Relaxed structures: Fe3Ge2

In Fe3Ge2, one Fe atom in 18 was replaced by Co or Os. All runs used one cell of 30 atoms, in which the atoms and the lattice relaxed.

Fe3Ge2 (C2/m), spin-polarized, relaxed in r2SCAN:
{"group": "C2/m", "cell": {"a": 8.684, "b": 5.014, "c": 6.947, "beta": 114.62}, "sites": [["Fe", "4i", 0.1052, 0.5, 0.3239], ["Fe", "8j", 0.1408, 0.254, 0.6762], ["Ge", "4i", 0.1138, 0, 0.3415], ["Ge", "4i", 0.1679, 0.5, 0.0037]]}

Fe3Ge2 (C2/m), spin-polarized, relaxed in PBEsol:
{"group": "C2/m", "cell": {"a": 8.553, "b": 4.938, "c": 6.76, "beta": 114.95}, "sites": [["Fe", "4i", 0.1047, 0.5, 0.3237], ["Fe", "8j", 0.1406, 0.2548, 0.6764], ["Ge", "4i", 0.1136, 0, 0.3411], ["Ge", "4i", 0.1676, 0.5, 0.0031]]}

Co substituting for Fe in Fe3Ge2 (C2/m), 1 in 18, spin-polarized, relaxed in r2SCAN:
30
Lattice="2.4883 1.4573 6.2971 -5.0427 -2.8723 6.3141 7.5452 -4.3541 -0.0367" pbc="T T T"
Ge 5.036 -2.909 0.002
Fe 5.034 -4.375 2.045
Fe 1.297 -2.163 2.043
Fe 3.754 -2.163 2.014
Ge 0.002 -0.019 2.154
Ge -0.044 -2.868 4.132
Ge 5.003 -2.884 4.145
Fe 6.237 -5.066 4.209
Fe 2.482 -2.857 4.239
Fe 7.524 -2.873 4.224
Fe 3.728 -0.725 4.235
Fe 3.762 -5.057 4.254
Fe 1.26 -0.717 4.27
Ge 2.484 -4.326 6.262
Ge -2.521 -1.427 6.325
Ge 2.499 -1.444 6.315
Ge -0.022 0.014 6.284
Fe 3.735 -5.052 8.308
Fe 1.264 -5.05 8.338
Fe -2.523 -2.896 8.344
Fe 2.506 -2.922 8.344
Co 1.24 -0.712 8.275
Ge 5.009 -2.892 8.426
Fe -1.254 -0.699 8.373
Ge 0.003 -2.873 8.45
Ge 4.985 -5.764 10.439
Fe 3.699 -3.599 10.535
Fe -0.057 -1.386 10.539
Fe 1.236 -3.614 10.56
Ge -0.04 -2.866 12.568

Co substituting for Fe in Fe3Ge2 (C2/m), 1 in 18, spin-polarized, relaxed in PBEsol:
30
Lattice="2.4612 1.4205 6.1132 -4.9469 -2.8267 6.1197 7.4344 -4.2928 -0.0132" pbc="T T T"
Ge 4.955 -2.864 0.012
Fe 4.938 -4.3 1.987
Fe 1.292 -2.132 1.971
Fe 3.698 -2.132 1.976
Ge -0.013 -0.027 2.077
Ge 4.946 -2.854 4.035
Ge -0.008 -2.835 3.99
Fe 3.74 -5 4.134
Fe 6.164 -5.01 4.117
Fe 2.47 -2.821 4.134
Fe 7.424 -2.844 4.124
Fe 1.245 -0.722 4.147
Fe 3.682 -0.729 4.123
Ge 2.479 -4.276 6.093
Ge -2.475 -1.41 6.138
Ge 2.467 -1.424 6.139
Ge -0.007 0 6.119
Co 1.223 -0.705 8.039
Fe 1.267 -4.971 8.096
Fe 3.696 -4.98 8.09
Fe 6.193 -4.97 8.102
Fe -2.471 -2.861 8.1
Fe 2.495 -2.894 8.088
Ge 4.948 -2.856 8.191
Ge 0.018 -2.816 8.186
Ge 4.944 -5.7 10.149
Fe 1.253 -3.562 10.247
Fe 3.68 -3.573 10.247
Fe -0.013 -1.382 10.239
Ge -0.001 -2.836 12.206

Os substituting for Fe in Fe3Ge2 (C2/m), 1 in 18, spin-polarized, relaxed in r2SCAN:
30
Lattice="2.5033 1.4534 6.3206 -5.0643 -2.8759 6.3368 7.6023 -4.3895 -0.0307" pbc="T T T"
Ge 5.064 -2.918 0.004
Fe 3.793 -2.168 2.022
Fe 5.03 -4.367 2.053
Fe 1.367 -2.176 2.063
Ge 0.007 -0.002 2.16
Ge 5.041 -2.91 4.147
Fe 6.29 -5.099 4.237
Ge -0.031 -2.883 4.172
Fe 7.579 -2.902 4.242
Fe 3.806 -5.096 4.267
Fe 2.509 -2.882 4.264
Fe 1.276 -0.73 4.281
Fe 3.751 -0.741 4.253
Ge 5.05 -5.821 6.316
Ge 2.537 -4.369 6.289
Ge 7.523 -4.347 6.263
Ge 2.584 -1.497 6.328
Fe 3.772 -5.1 8.348
Os 1.242 -0.717 8.28
Fe 1.286 -5.079 8.369
Fe 6.289 -5.074 8.376
Fe 2.564 -2.989 8.395
Fe -2.525 -2.902 8.374
Ge 0.002 -2.902 8.487
Ge 5.046 -2.915 8.475
Ge 5.034 -5.809 10.485
Fe 1.26 -3.64 10.598
Fe 3.744 -3.634 10.592
Fe -0.051 -1.403 10.589
Ge -0.013 -2.885 12.61

Os substituting for Fe in Fe3Ge2 (C2/m), 1 in 18, spin-polarized, relaxed in PBEsol:
30
Lattice="2.4804 1.4249 6.1452 -4.9771 -2.8404 6.1496 7.4928 -4.3264 -0.0087" pbc="T T T"
Ge 4.989 -2.875 0.01
Fe 4.95 -4.297 1.996
Fe 1.34 -2.147 2.003
Fe 3.725 -2.144 1.977
Ge 7.506 -4.299 2.089
Ge 4.988 -2.873 4.037
Fe 6.212 -5.036 4.15
Ge 0.015 -2.862 4.09
Fe 7.479 -2.857 4.145
Fe 3.715 -0.74 4.148
Fe 3.767 -5.038 4.159
Fe 2.504 -2.851 4.155
Fe 1.272 -0.732 4.152
Ge 2.511 -4.316 6.123
Ge 7.431 -4.29 6.101
Ge 2.561 -1.476 6.138
Ge 4.991 -5.748 6.151
Fe 1.284 -5.003 8.132
Fe 3.728 -5.017 8.126
Fe 6.203 -5.004 8.147
Fe -2.483 -2.874 8.136
Os 1.228 -0.707 8.08
Ge -0.004 -2.889 8.245
Fe 2.539 -2.946 8.154
Ge 4.987 -2.88 8.241
Ge 4.988 -5.748 10.199
Fe 1.278 -3.593 10.303
Fe 3.719 -3.607 10.305
Fe -0.019 -1.402 10.307
Ge 0.015 -2.858 12.264
